Relaxed point defects in Mg3Cd2S5 (I-4m2)

Each is one defect in a periodic cell, named by the atoms that it adds and removes. Nearby atoms may have rearranged, and its site needn't be the most stable one. Unless it was free, the lattice is the bulk crystal's, which may come from another functional.

Mg in place of one S atom (Cd18Mg28S44, charge +1, atomic moments summing to 0.5 μB), relaxed in r2SCAN:
90
Lattice="12.2077 0 0 0 12.2077 0 6.1038 6.1038 14.336" pbc="T T T"
Mg 4.045 8.137 0.019
Mg 8.177 8.14 0.048
Mg 12.194 8.135 0.034
S 8.137 2.033 1.323
S 12.226 2.034 1.322
S 4.05 2.043 1.354
S 4.018 6.099 1.403
S 8.178 6.09 1.429
S 12.189 6.081 1.412
S 4.042 10.176 1.388
S 8.201 10.19 1.437
S 12.193 10.192 1.409
Mg 10.181 2.028 2.626
Mg 6.098 2.038 2.69
Mg 6.084 6.139 2.713
Mg 6.1 10.14 2.711
Mg 2.03 2.036 2.761
Mg 1.994 6.068 2.825
Mg 10.199 6.072 2.835
Mg 2.014 10.179 2.797
Mg 10.22 10.215 2.855
S 6.036 4.084 4.038
S 6.076 12.196 4.032
S 2.041 8.131 4.146
S 6.116 8.14 4.122
S 10.186 3.947 4.244
S 1.931 4.016 4.217
S 10.207 8.138 4.173
S 2.007 12.232 4.152
S 10.256 12.342 4.292
Cd 4.047 4.09 5.616
Cd 7.953 4.246 5.602
Cd 8.141 8.135 5.648
Cd 7.991 12.012 5.594
Cd 4.087 12.185 5.605
Cd 4.083 8.139 5.659
Cd 12.251 8.144 5.704
Mg 10.128 14.252 5.759
Cd 12.494 3.629 6.181
Cd 12.748 12.679 6.215
S 8.062 14.231 7.034
S 12.253 10.297 7.13
S 4.146 14.241 7.099
S 12.249 5.994 7.153
S 4.078 6.096 7.166
S 8.155 6.131 7.209
S 8.161 10.137 7.212
S 4.079 10.181 7.164
Cd 14.152 14.147 8.427
Cd 6.091 6.117 8.699
Cd 10.236 6.119 8.69
Cd 14.262 6.08 8.718
Cd 6.091 10.158 8.697
Cd 10.251 10.217 8.683
Cd 14.252 10.154 8.707
Cd 6.033 14.237 8.739
Cd 10.197 14.355 8.664
S 14.209 16.146 10.098
S 6.113 8.138 10.225
S 14.252 8.119 10.217
S 10.205 8.169 10.19
S 6.124 12.204 10.208
S 14.241 12.243 10.163
S 10.213 12.301 10.154
S 6.109 16.274 10.206
S 10.182 16.303 10.236
Mg 16.237 16.231 11.523
Mg 8.164 8.15 11.562
Mg 12.221 8.141 11.59
Mg 16.285 8.13 11.586
Mg 8.17 12.237 11.558
Mg 12.235 12.248 11.573
Mg 16.27 12.224 11.555
Mg 12.244 16.242 11.578
Mg 8.128 16.275 11.597
S 8.147 6.112 12.938
S 12.217 6.081 12.944
S 16.268 6.061 12.915
S 8.157 10.198 12.921
S 12.209 10.202 12.941
S 16.278 10.187 12.933
S 8.122 14.243 12.968
S 12.224 14.243 13.016
S 16.28 14.238 12.96
Mg 6.117 10.193 14.297
Mg 10.171 10.192 14.325
Mg 14.248 10.202 14.312
Mg 6.103 18.291 14.297
Mg 10.172 18.304 14.326
Mg 14.252 18.282 14.314

Mg in place of one S atom (Cd18Mg28S44, charge -1, atomic moments summing to 0.5 μB), relaxed in r2SCAN:
90
Lattice="12.2077 0 0 0 12.2077 0 6.1038 6.1038 14.336" pbc="T T T"
Mg 0.036 4.054 0.037
Mg 4.044 4.052 0.012
Mg 8.16 8.155 0.004
Mg 12.221 8.181 0.049
S 8.05 2.007 1.29
S 4.065 6.139 1.322
S 4.011 2 1.358
S 12.208 2.007 1.374
S 8.139 6.112 1.373
S 12.191 6.116 1.398
S 4.012 10.181 1.395
S 8.146 10.178 1.412
S 12.193 10.219 1.43
Mg 10.088 2.012 2.593
Mg 6.047 2.01 2.715
Mg 6.076 6.122 2.718
Mg 2.05 6.2 2.731
Mg 6.066 10.155 2.734
Mg 2.014 2.017 2.812
Mg 10.156 6.114 2.794
Mg 10.171 10.255 2.847
Mg 2.001 10.267 2.859
S 2.131 4.15 3.998
S 5.979 4.068 4.041
S 9.999 4.002 4.08
S 6.106 8.133 4.119
S 2.031 8.189 4.148
S 10.2 8.166 4.149
S 5.959 12.188 4.08
S 10.051 12.34 4.17
S 1.917 12.271 4.256
Cd 12.411 3.746 5.626
Cd 7.894 4.168 5.627
Cd 8.149 8.154 5.648
Cd 7.921 12.108 5.621
Cd 4.015 4.022 5.695
Cd 4.07 8.152 5.665
Cd 3.982 12.237 5.707
Mg 10.224 14.239 5.744
Cd 12.232 8.252 5.753
Cd 12.769 13.225 6.414
S 12.244 6 7.027
S 8.158 14.252 7.045
S 12.248 10.422 7.088
S 4.08 6.101 7.163
S 8.145 6.126 7.177
S 4.07 10.17 7.201
S 8.15 10.159 7.198
S 4.046 14.248 7.264
Cd 10.266 6.003 8.63
Cd 14.209 6.037 8.652
Cd 6.101 6.11 8.693
Cd 6.105 10.172 8.704
Cd 10.284 10.212 8.653
Cd 14.184 10.191 8.695
Cd 11.052 14.041 8.708
Cd 6.132 14.237 8.667
Cd 13.993 14.075 8.765
S 10.191 8.093 10.125
S 10.242 16.16 10.125
S 6.102 8.134 10.227
S 14.232 8.09 10.182
S 6.15 12.214 10.222
S 14.29 16.234 10.211
S 6.151 16.269 10.197
S 10.206 12.131 10.31
S 14.336 12.068 10.408
Mg 8.176 8.124 11.535
Mg 12.195 8.105 11.545
Mg 8.218 16.236 11.505
Mg 12.234 16.253 11.531
Mg 16.257 8.125 11.571
Mg 12.238 12.149 11.643
Mg 8.17 12.203 11.597
Mg 16.315 16.255 11.558
Mg 16.374 12.173 11.661
S 8.152 6.072 12.9
S 12.186 6.065 12.929
S 16.281 6.083 12.949
S 8.134 10.145 12.953
S 12.185 10.103 12.99
S 16.316 10.122 13.017
S 12.229 14.247 12.968
S 8.128 14.254 12.964
S 16.315 14.25 12.986
Mg 6.126 6.093 14.304
Mg 14.233 10.181 14.316
Mg 10.173 14.28 14.308
Mg 10.157 18.29 14.314
Mg 14.22 18.266 14.291

Cd in place of one S atom (Cd19Mg27S44, charge +4), relaxed in r2SCAN:
90
Lattice="12.2077 0 0 0 12.2077 0 6.1038 6.1038 14.336" pbc="T T T"
S 8.112 2.036 1.348
S 4.106 6.119 1.329
S 4.11 10.158 1.326
S 4.096 2.037 1.364
S 12.259 2.036 1.356
S 8.152 6.107 1.379
S 12.228 6.107 1.406
S 8.151 10.178 1.379
S 12.232 10.177 1.409
Mg 10.189 2.038 2.494
Mg 2.072 2.031 2.682
Mg 6.101 2.034 2.714
Mg 6.101 6.137 2.71
Mg 2.111 6.159 2.683
Mg 10.173 6.241 2.662
Mg 10.172 10.046 2.658
Mg 2.117 10.113 2.681
Mg 6.103 10.142 2.713
S 2.123 4.076 4.045
S 2.125 12.193 4.044
S 10.144 4.03 4.149
S 6.056 4.073 4.068
S 2.029 8.136 4.143
S 6.112 8.138 4.107
S 6.063 12.206 4.071
S 10.218 8.145 4.185
S 10.155 12.26 4.156
Cd 12.339 4.68 5.275
Cd 12.347 11.588 5.279
Cd 4.092 8.136 5.623
Cd 8.115 8.144 5.612
Cd 10.078 14.255 5.64
Cd 4.083 4.129 5.665
Cd 7.868 4.329 5.683
Cd 12.259 8.131 5.728
Cd 7.879 11.966 5.686
Cd 4.087 12.144 5.663
S 4.081 14.24 7.125
S 4.095 6.121 7.165
S 8.131 6.186 7.234
S 8.13 10.102 7.233
S 4.096 10.154 7.164
S 12.22 10.187 7.248
S 8.164 14.25 7.165
S 12.219 6.077 7.25
Cd 14.333 6.144 8.719
Cd 6.07 6.153 8.747
Cd 10.145 6.155 8.734
Cd 6.07 10.126 8.746
Cd 10.145 10.122 8.73
Cd 14.333 10.128 8.717
Cd 5.942 14.244 8.835
Cd 14.716 14.239 9.042
Cd 9.647 14.243 9.236
S 14.259 8.137 10.239
S 6.129 12.191 10.224
S 14.276 12.155 10.242
S 6.128 16.297 10.225
S 14.275 16.324 10.242
S 6.103 8.139 10.272
S 10.183 8.14 10.253
S 10.176 12.125 10.278
S 10.176 16.359 10.279
Mg 8.142 8.139 11.617
Mg 12.227 8.138 11.599
Mg 16.281 8.138 11.628
Mg 12.243 12.203 11.627
Mg 12.243 16.279 11.627
Mg 8.123 12.154 11.669
Mg 16.316 12.17 11.653
Mg 8.123 16.332 11.668
Mg 16.315 16.313 11.653
S 12.222 6.104 12.948
S 12.222 10.171 12.949
S 8.152 14.243 12.934
S 12.242 14.241 12.937
S 8.154 6.128 12.997
S 16.294 6.116 13.003
S 8.152 10.15 12.997
S 16.292 10.16 13.003
S 16.305 14.242 12.96
Mg 10.204 6.111 14.328
Mg 14.235 6.094 14.312
Mg 6.126 10.187 14.334
Mg 10.203 10.169 14.327
Mg 14.235 10.187 14.315
Mg 6.134 14.246 14.331
Mg 10.202 14.241 14.288
Mg 14.258 14.245 14.318
Mg 6.128 18.301 14.334

Cd in place of one S atom (Cd19Mg27S44, charge -2), loosely relaxed in r2SCAN:
90
Lattice="12.2077 0 0 0 12.2077 0 6.1038 6.1038 14.336" pbc="T T T"
Mg 8.159 0.003 0.004
Mg 12.147 0.027 0.027
Mg 8.155 4.034 0.041
Mg 12.155 4.048 0.059
S 4.094 6.131 1.296
S 8.037 6.174 1.256
S 12.176 6.159 1.33
S 4.119 10.154 1.326
S 4.118 2.021 1.354
S 8.163 1.995 1.404
S 12.184 2.031 1.428
S 8.166 10.191 1.393
S 12.185 10.194 1.382
Mg 10.071 6.289 2.599
Mg 2.072 2.037 2.72
Mg 2.053 6.18 2.651
Mg 2.066 10.163 2.688
Mg 6.126 2.018 2.781
Mg 6.086 6.081 2.756
Mg 6.123 10.186 2.768
Mg 10.187 10.297 2.837
Mg 10.175 2.025 2.85
S 9.94 4.249 3.807
S 2.129 4.149 3.953
S 2.233 12.181 3.977
S 6.102 4.053 4.142
S 6.1 8.129 4.107
S 2.027 8.158 4.078
S 10.15 8.208 4.097
S 6.199 12.199 4.158
S 10.355 12.255 4.251
Cd 12.127 4.184 5.191
Cd 4.052 8.137 5.632
Cd 12.193 8.201 5.645
Cd 4.043 3.988 5.673
Cd 8.209 3.991 5.675
Cd 8.137 8.145 5.656
Cd 4.144 12.273 5.682
Cd 8.273 12.263 5.688
Cd 12.806 12.53 5.932
Cd 11.331 14.654 6.912
S 12.22 6.111 7.046
S 4.064 6.092 7.129
S 8.137 6.093 7.145
S 12.191 10.198 7.149
S 4.062 10.164 7.154
S 8.137 10.174 7.181
S 3.925 14.237 7.244
S 8.252 14.232 7.275
Cd 13.53 13.779 8.461
Cd 10.225 6.024 8.611
Cd 14.201 5.954 8.623
Cd 6.072 14.236 8.573
Cd 6.096 6.087 8.655
Cd 14.204 10.08 8.671
Cd 6.093 10.178 8.681
Cd 10.194 10.167 8.689
Cd 10.609 14.225 9.374
S 14.176 16.095 10.066
S 14.243 8.016 10.175
S 6.102 8.126 10.203
S 10.17 8.092 10.191
S 6.069 12.213 10.212
S 6.053 16.266 10.185
S 14.227 12.041 10.295
S 10.089 11.995 10.475
S 10.069 16.49 10.462
Mg 12.213 8.098 11.543
Mg 16.172 16.243 11.451
Mg 12.247 16.326 11.525
Mg 8.141 8.132 11.568
Mg 16.261 8.104 11.553
Mg 16.256 12.182 11.581
Mg 8.001 16.338 11.649
Mg 12.224 12.099 11.652
Mg 8.017 12.169 11.672
S 16.261 6.056 12.915
S 12.193 14.255 12.868
S 16.24 14.254 12.92
S 12.248 6.103 12.971
S 8.08 6.154 13.029
S 8.075 10.121 13.027
S 12.228 10.068 13.012
S 16.273 10.129 12.968
S 8.085 14.262 12.971
Mg 10.185 6.097 14.305
Mg 10.166 10.151 14.324
Mg 10.186 14.26 14.254
Mg 14.194 14.317 14.269
Mg 18.251 14.299 14.312

Cd in place of one S atom (Cd19Mg27S44, charge +3, atomic moments summing to 0.5 μB), relaxed in r2SCAN:
90
Lattice="12.2077 0 0 0 12.2077 0 6.1038 6.1038 14.336" pbc="T T T"
Mg 0.013 4.077 0.005
Mg 0.006 8.141 0.008
Mg 8.159 8.141 0.003
Mg 0.013 12.205 0.005
S 8.102 2.035 1.343
S 4.084 6.114 1.346
S 4.088 10.165 1.345
S 4.069 2.036 1.361
S 12.214 2.037 1.377
S 8.152 6.1 1.386
S 12.211 6.102 1.405
S 8.153 10.182 1.387
S 12.213 10.179 1.405
Mg 10.145 2.036 2.591
Mg 2.045 2.034 2.697
Mg 6.086 2.035 2.717
Mg 2.076 6.144 2.707
Mg 6.097 6.129 2.719
Mg 10.171 6.162 2.72
Mg 2.079 10.132 2.705
Mg 6.099 10.149 2.72
Mg 10.172 10.118 2.72
S 2.092 4.071 4.072
S 6.048 4.074 4.073
S 2.036 8.139 4.135
S 6.112 8.139 4.108
S 2.095 12.205 4.071
S 6.052 12.204 4.073
S 10.116 4.002 4.163
S 10.2 8.14 4.162
S 10.119 12.279 4.166
Cd 12.301 4.488 5.4
Cd 12.305 11.782 5.397
Cd 7.947 4.235 5.641
Cd 4.091 8.137 5.625
Cd 8.121 8.14 5.626
Cd 7.95 12.046 5.643
Cd 4.076 4.128 5.659
Cd 12.241 8.138 5.678
Cd 4.081 12.148 5.658
Cd 10.569 14.244 5.973
S 4.086 14.241 7.124
S 8.177 14.244 7.082
S 4.091 6.121 7.168
S 8.127 6.143 7.199
S 12.217 6.102 7.229
S 8.129 10.137 7.199
S 4.093 10.155 7.167
S 12.219 10.174 7.229
Cd 6.089 6.138 8.729
Cd 10.142 6.147 8.709
Cd 14.312 6.142 8.704
Cd 6.09 10.141 8.729
Cd 10.143 10.131 8.71
Cd 14.315 10.133 8.704
Cd 6.049 14.244 8.743
Cd 14.7 14.24 9.012
Cd 9.782 14.243 9.059
S 10.181 8.139 10.237
S 14.253 8.138 10.233
S 6.121 12.209 10.207
S 10.176 12.152 10.248
S 14.264 12.162 10.237
S 6.121 16.278 10.207
S 10.176 16.334 10.249
S 14.263 16.319 10.235
S 6.107 8.14 10.252
Mg 8.142 8.138 11.606
Mg 12.22 8.139 11.595
Mg 16.283 8.138 11.611
Mg 8.121 12.181 11.638
Mg 12.228 12.213 11.62
Mg 16.314 12.176 11.636
Mg 8.121 16.306 11.639
Mg 12.228 16.269 11.619
Mg 16.312 16.31 11.634
S 12.211 6.099 12.945
S 12.21 10.177 12.947
S 8.142 6.116 12.979
S 16.289 6.116 12.988
S 8.142 10.162 12.977
S 16.288 10.162 12.988
S 8.136 14.243 12.95
S 12.233 14.241 12.958
S 16.291 14.243 12.951
Mg 10.187 6.107 14.327
Mg 14.233 6.094 14.315
Mg 10.185 10.174 14.327
Mg 14.233 10.186 14.317
Mg 10.183 14.243 14.309

Cd in place of one S atom (Cd19Mg27S44, charge -1, atomic moments summing to 0.5 μB), relaxed in r2SCAN:
90
Lattice="12.2077 0 0 0 12.2077 0 6.1038 6.1038 14.336" pbc="T T T"
Mg 4.057 0.017 0
Mg 8.129 0.014 0.004
Mg 12.194 0.023 0.031
Mg 12.196 4.048 0.043
Mg 4.048 4.058 0.003
Mg 8.123 4.052 0.012
S 4.098 6.129 1.319
S 8.051 6.138 1.305
S 4.124 10.149 1.307
S 8.079 10.158 1.327
S 4.081 2.039 1.376
S 8.094 2.028 1.384
S 12.192 2.032 1.427
S 12.186 6.126 1.356
S 12.196 10.166 1.361
Mg 10.09 6.187 2.649
Mg 2.084 10.105 2.649
Mg 2.06 6.157 2.672
Mg 10.116 10.138 2.682
Mg 2.049 2.04 2.751
Mg 6.085 2.033 2.804
Mg 10.128 2.03 2.758
Mg 6.079 6.073 2.785
Mg 6.094 10.21 2.789
S 9.968 4.159 3.934
S 2.196 12.128 3.94
S 2.112 4.14 3.986
S 10.062 12.147 4.007
S 2.027 8.14 4.088
S 6.088 8.141 4.107
S 10.149 8.15 4.09
S 6.063 4.05 4.201
S 6.103 12.229 4.207
Cd 12.11 4.188 5.293
Cd 12.268 12.101 5.317
Cd 4.052 8.135 5.634
Cd 12.192 8.145 5.633
Cd 8.124 8.15 5.636
Cd 3.984 3.99 5.718
Cd 8.146 3.99 5.722
Cd 4.019 12.28 5.725
Cd 8.18 12.299 5.73
Cd 12.194 14.265 6.828
S 8.109 6.111 7.149
S 12.187 6.102 7.092
S 12.197 10.181 7.104
S 4.051 6.101 7.152
S 4.066 10.167 7.158
S 8.123 10.179 7.16
S 3.823 14.238 7.334
S 8.353 14.253 7.333
Cd 10.175 6.103 8.623
Cd 14.194 6.087 8.63
Cd 10.187 10.174 8.64
Cd 14.209 10.151 8.635
Cd 6.096 14.246 8.576
Cd 6.081 6.108 8.677
Cd 6.096 10.174 8.689
Cd 13.757 14.177 9.076
Cd 10.751 14.269 9.132
S 6.087 8.138 10.217
S 10.157 8.138 10.183
S 14.227 8.117 10.186
S 6.092 12.225 10.193
S 6.089 16.267 10.187
S 14.272 12.04 10.344
S 10.136 12.095 10.312
S 10.13 16.42 10.326
S 14.262 16.373 10.293
Mg 12.192 8.134 11.544
Mg 8.133 8.142 11.568
Mg 16.251 8.134 11.572
Mg 12.196 12.107 11.617
Mg 8.089 12.195 11.596
Mg 16.319 12.177 11.618
Mg 8.08 16.304 11.599
Mg 16.3 16.295 11.588
Mg 12.206 16.37 11.599
S 12.193 14.245 12.846
S 8.119 14.249 12.95
S 8.107 6.129 12.984
S 16.28 6.118 12.98
S 12.2 6.157 12.986
S 12.191 10.107 12.995
S 16.283 10.142 12.997
S 8.103 10.158 12.981
S 16.266 14.245 12.951
Mg 10.202 14.241 14.259
Mg 14.184 14.256 14.262
Mg 18.296 14.252 14.316
